Relaxed structures: Re(0001) on Ti-ended PbTiO3(100) (tetragonal perovskite structure)

The metal film is strained to fit the substrate, and the learned potential PET-MAD placed it. DFT then relaxed the substrate's upper half and the film's two nearest planes, with the rest of the film rigid.

The substrate's slab alone (36 O, 12 Pb and 12 Ti atoms), relaxed in r2SCAN+rVV10:
60
Lattice="3.8744 4.215 0 -7.7487 8.43 0 0 0 29.634" pbc="T T F"
O -1.937 2.619 5.501
O 1.937 2.619 5.501
Pb -0.003 3.999 5.5
O -5.811 6.834 5.501
O -1.937 6.834 5.501
Pb -3.878 8.214 5.5
Pb -0.003 8.214 5.5
Pb -3.878 12.429 5.5
Ti -1.937 2.232 7.343
Ti 1.937 2.232 7.343
O -1.935 4.669 7.339
O 1.939 4.669 7.339
Ti -5.812 6.447 7.343
Ti -1.937 6.447 7.343
O -5.81 8.884 7.339
O -1.935 8.884 7.339
O 0 2.63 7.377
O -3.874 6.845 7.377
O 0 6.845 7.377
O -3.874 11.06 7.377
O -1.937 2.609 9.332
O 1.937 2.609 9.332
Pb 0 4.192 9.332
O -5.812 6.824 9.332
O -1.937 6.824 9.332
Pb -3.874 8.407 9.332
Pb 0 8.407 9.332
Pb -3.874 12.622 9.332
Ti -1.937 2.258 11.228
Ti 1.937 2.258 11.228
Ti -5.812 6.473 11.228
Ti -1.937 6.473 11.228
O 0 2.618 11.263
O -1.937 4.713 11.259
O 1.937 4.713 11.259
O -3.874 6.833 11.263
O 0 6.833 11.263
O -5.811 8.928 11.259
O -1.937 8.928 11.259
O -3.874 11.048 11.263
O -1.937 2.588 13.215
O 1.937 2.588 13.215
O -5.812 6.803 13.215
O -1.937 6.803 13.215
Pb 0 0.068 13.357
Pb -3.874 4.282 13.357
Pb 0 4.282 13.357
Pb -3.874 8.497 13.357
Ti -1.937 2.282 15.017
Ti 1.937 2.282 15.017
Ti -5.811 6.497 15.017
Ti -1.937 6.497 15.017
O -1.937 4.741 15.07
O 1.937 4.742 15.07
O -5.812 8.957 15.07
O -1.937 8.957 15.07
O 0 2.599 15.217
O -3.874 6.814 15.217
O 0 6.814 15.217
O -3.874 11.029 15.217

The strained film alone (40 Re atoms), relaxed in r2SCAN+rVV10:
40
Lattice="3.8744 4.215 0 -7.7487 8.43 0 0 0 29.634" pbc="T T F"
Re 0.898 2.938 17.589
Re -1.814 3.36 17.59
Re 2.835 5.046 17.589
Re 0.123 5.467 17.59
Re -2.589 5.889 17.589
Re -5.301 6.31 17.59
Re -0.652 7.996 17.589
Re -3.364 8.418 17.589
Re -6.076 8.839 17.589
Re -4.139 10.947 17.589
Re 0.482 1.388 19.687
Re 2.419 3.495 19.687
Re -0.293 3.917 19.687
Re -3.005 4.338 19.687
Re 1.644 6.024 19.687
Re -1.068 6.446 19.687
Re -3.78 6.867 19.687
Re -6.492 7.289 19.687
Re -1.843 8.975 19.687
Re -4.555 9.396 19.687
Re 0.913 2.918 21.978
Re -1.799 3.339 21.978
Re 2.85 5.025 21.978
Re 0.138 5.447 21.978
Re -2.574 5.868 21.978
Re -5.286 6.29 21.978
Re -0.637 7.976 21.978
Re -3.349 8.397 21.978
Re -6.061 8.819 21.978
Re -4.124 10.926 21.978
Re 0.525 1.372 24.203
Re 2.462 3.48 24.203
Re -0.25 3.901 24.203
Re -2.962 4.323 24.203
Re 1.687 6.009 24.203
Re -1.025 6.43 24.203
Re -3.737 6.852 24.203
Re -6.449 7.273 24.203
Re -1.8 8.959 24.203
Re -4.512 9.381 24.203
